Relaxed structures from a DFT study of the reaction O-SiMe3* + O3 → O-SiMe2(CH2-OOOH)* (oxidant's insertion; following O-H* + SiMe3(NMe2) → O-SiMe3* + HNMe2; the grafted Si is bonded to one O of the surface) on α-cristobalite SiO2(101) with 4.9 single silanols per nm²

They can include metastable forms and reference structures, such as a clean host or a free molecule. Learned potentials proposed many of the starting structures, and made any amorphous part.

A slab (C3H24O67Si33), relaxed in r2SCAN+rVV10 with the first 40 atoms held:
127
Lattice="12.8567 0 0 -2.0524 12.6918 0 0 0 25" pbc="T T F"
H 7.08 2.814 6
H 3.353 5.987 6
H -0.375 9.16 6
H 8.755 12.333 6
H 1.73 0.184 6.474
H 10.859 3.357 6.474
H 7.132 6.53 6.474
H 3.405 9.703 6.474
O 5.86 1.102 7.332
O 2.133 4.275 7.332
O 11.262 7.448 7.332
O 7.535 10.621 7.332
Si 6.589 2.542 7.355
Si 2.862 5.715 7.355
Si -0.866 8.888 7.355
Si 8.264 12.061 7.355
Si 2.254 0.294 7.843
O 9.266 0.518 7.774
Si 11.383 3.467 7.843
O 5.539 3.691 7.774
Si 7.656 6.64 7.843
O 1.812 6.864 7.774
Si 3.929 9.813 7.843
O 10.942 10.037 7.774
O 0 2.816 7.898
O 9.129 5.989 7.898
O 5.402 9.162 7.898
O 1.675 12.335 7.898
Si 5.232 0.017 8.345
O 2.383 1.84 8.29
Si 1.505 3.19 8.345
O 11.512 5.013 8.29
Si 10.634 6.363 8.345
O 7.785 8.186 8.29
Si 6.907 9.536 8.345
O 4.058 11.358 8.29
O 7.806 2.577 8.414
O 4.078 5.75 8.414
O 0.351 8.923 8.414
O 9.48 12.096 8.414
Si 9.103 1.719 8.849
Si 5.381 4.895 8.848
O 10.409 2.67 8.865
O 6.681 5.851 8.863
Si 1.65 8.063 8.852
O 2.951 9.021 8.864
Si 10.775 11.239 8.852
O -0.773 12.189 8.866
O 5.238 0.613 9.849
O 1.536 3.803 9.837
O 10.68 7.016 9.818
O 6.941 10.192 9.816
O 8.871 1.151 10.34
O 1.47 7.46 10.341
O 10.537 10.683 10.349
O 5.217 4.33 10.352
O 9.292 5.298 11.214
O 5.468 8.532 11.2
Si 4.631 0.415 11.332
O 0.128 2.129 11.298
Si 0.901 3.55 11.295
Si 10.031 6.737 11.261
Si 6.274 9.936 11.256
O 1.741 11.724 11.386
O -0.126 4.752 11.631
O 8.978 7.909 11.609
O 5.267 11.141 11.616
O 3.66 1.664 11.668
Si 9.416 1.327 11.853
Si 5.741 4.572 11.866
Si 1.961 7.675 11.869
Si 11.054 10.829 11.876
O 10.882 0.668 11.973
O -0.334 10.179 11.999
O 7.203 3.939 12.105
O 3.439 7.074 12.112
O 5.86 6.141 12.227
O 2.059 9.242 12.23
O 9.572 2.885 12.256
Si 4.979 7.489 12.343
O -1.673 12.377 12.338
O 5.814 0.426 12.433
Si 12.393 1.067 12.373
O 2.071 3.597 12.412
Si 8.758 4.274 12.357
O 11.195 6.77 12.385
O 7.437 9.912 12.378
Si 1.181 10.59 12.393
Si 8.745 9.039 12.747
O 8.396 0.568 12.844
Si 3.438 2.819 12.778
O 4.692 3.829 12.843
Si -0.352 5.895 12.756
O 0.926 6.885 12.836
O 10.026 10.023 12.834
Si 5.082 12.248 12.79
O 12.494 1.785 13.827
O 8.977 4.971 13.816
O 5.186 8.189 13.804
O 1.283 11.118 13.905
H 6.09 8.168 14.15
H 9.878 4.927 14.167
O -0.707 5.201 14.186
O 8.39 8.32 14.164
H 4.917 10.562 14.232
O 4.898 11.526 14.228
O 3.183 2.195 14.259
H 8.724 7.426 14.3
H -0.308 4.343 14.37
H -0.039 1.263 14.577
H 1.991 1.057 14.757
H 3.9 1.811 14.779
H -0.99 9.226 14.928
H 1.747 8.13 15.088
O 1.526 0.385 15.314
H 3.164 9.153 15.321
Si 1.054 10.483 15.418
C 2.136 8.984 15.648
H -1.415 10.802 15.604
C -0.712 9.974 15.677
O 3.518 0.454 16.48
H 2.838 11.72 16.54
O 2.123 0.697 16.598
H 2.166 8.689 16.701
H -0.827 9.506 16.658
C 1.747 11.746 16.653
H 1.518 11.461 17.687

A slab (C3H24O67Si33), relaxed in r2SCAN+rVV10 with the first 40 atoms held:
127
Lattice="12.8567 0 0 -2.0524 12.6918 0 0 0 25" pbc="T T F"
H 7.08 2.814 6
H 3.353 5.987 6
H -0.375 9.16 6
H 8.755 12.333 6
H 1.73 0.184 6.474
H 10.859 3.357 6.474
H 7.132 6.53 6.474
H 3.405 9.703 6.474
O 5.86 1.102 7.332
O 2.133 4.275 7.332
O 11.262 7.448 7.332
O 7.535 10.621 7.332
Si 6.589 2.542 7.355
Si 2.862 5.715 7.355
Si -0.866 8.888 7.355
Si 8.264 12.061 7.355
Si 2.254 0.294 7.843
O 9.266 0.518 7.774
Si 11.383 3.467 7.843
O 5.539 3.691 7.774
Si 7.656 6.64 7.843
O 1.812 6.864 7.774
Si 3.929 9.813 7.843
O 10.942 10.037 7.774
O 0 2.816 7.898
O 9.129 5.989 7.898
O 5.402 9.162 7.898
O 1.675 12.335 7.898
Si 5.232 0.017 8.345
O 2.383 1.84 8.29
Si 1.505 3.19 8.345
O 11.512 5.013 8.29
Si 10.634 6.363 8.345
O 7.785 8.186 8.29
Si 6.907 9.536 8.345
O 4.058 11.358 8.29
O 7.806 2.577 8.414
O 4.078 5.75 8.414
O 0.351 8.923 8.414
O 9.48 12.096 8.414
Si 9.11 1.722 8.848
Si 1.648 8.063 8.85
Si 10.775 11.237 8.845
O 10.409 2.679 8.863
Si 5.379 4.893 8.851
O 6.68 5.849 8.862
O 2.95 9.02 8.865
O -0.774 12.187 8.867
O 5.236 0.619 9.845
O 1.545 3.821 9.831
O 10.686 7.021 9.814
O 6.895 10.174 9.834
O 8.955 1.146 10.347
O 5.208 4.31 10.347
O 1.448 7.46 10.334
O 10.523 10.65 10.325
O 9.262 5.314 11.185
Si 4.628 0.402 11.324
O 0.194 2.094 11.258
Si 0.922 3.539 11.288
Si 10.028 6.737 11.251
O 5.496 8.523 11.305
Si 6.29 9.932 11.312
O 1.794 11.679 11.378
O -0.133 4.711 11.648
O 8.988 7.913 11.607
O 3.625 1.618 11.673
O 5.296 11.134 11.735
Si 11.089 10.791 11.829
Si 9.488 1.365 11.86
Si 5.735 4.528 11.864
Si 1.969 7.638 11.856
O -0.303 10.122 11.914
O 3.438 7.005 12.043
O 10.951 0.724 12.086
O 7.206 3.898 12.076
O 9.617 2.93 12.236
O 5.857 6.093 12.231
O 2.087 9.198 12.25
Si 8.748 4.286 12.331
O -1.599 12.341 12.256
O 5.826 0.448 12.411
Si 12.503 1.044 12.371
O 2.079 3.583 12.418
O 11.192 6.741 12.375
Si 4.959 7.431 12.379
O 7.493 9.927 12.393
Si 1.196 10.541 12.358
O 8.44 0.624 12.829
Si 3.427 2.769 12.8
O 4.705 3.757 12.841
Si -0.354 5.874 12.752
O 0.931 6.853 12.824
Si 8.788 9.037 12.758
O 10.081 10.011 12.824
Si 5.115 12.325 12.817
O 8.943 4.994 13.789
O -0.146 1.682 13.856
O 5.024 8.027 13.885
O 1.219 11.083 13.873
H 0.756 1.664 14.201
H 9.831 4.931 14.166
O -0.716 5.223 14.201
O 8.495 8.321 14.186
O 3.149 2.138 14.268
H 8.701 7.382 14.256
H 5.888 8.245 14.251
O 4.994 11.853 14.359
H -0.24 4.43 14.466
H 4.17 11.506 14.725
H 3.921 1.852 14.783
H -1.49 9.778 15.04
H 6.296 1.029 15.123
H 1.169 8.151 15.138
Si 0.821 10.575 15.396
H -1.472 11.511 15.358
H 2.689 8.957 15.523
C -1.016 10.559 15.639
O 5.563 1.365 15.674
C 1.619 8.94 15.745
H 3.195 0.204 16.075
O 2.944 11.896 16.289
C 1.537 11.954 16.473
H -1.262 10.364 16.686
O 5.606 0.44 16.757
H 1.495 8.664 16.795
H 1.284 11.882 17.536
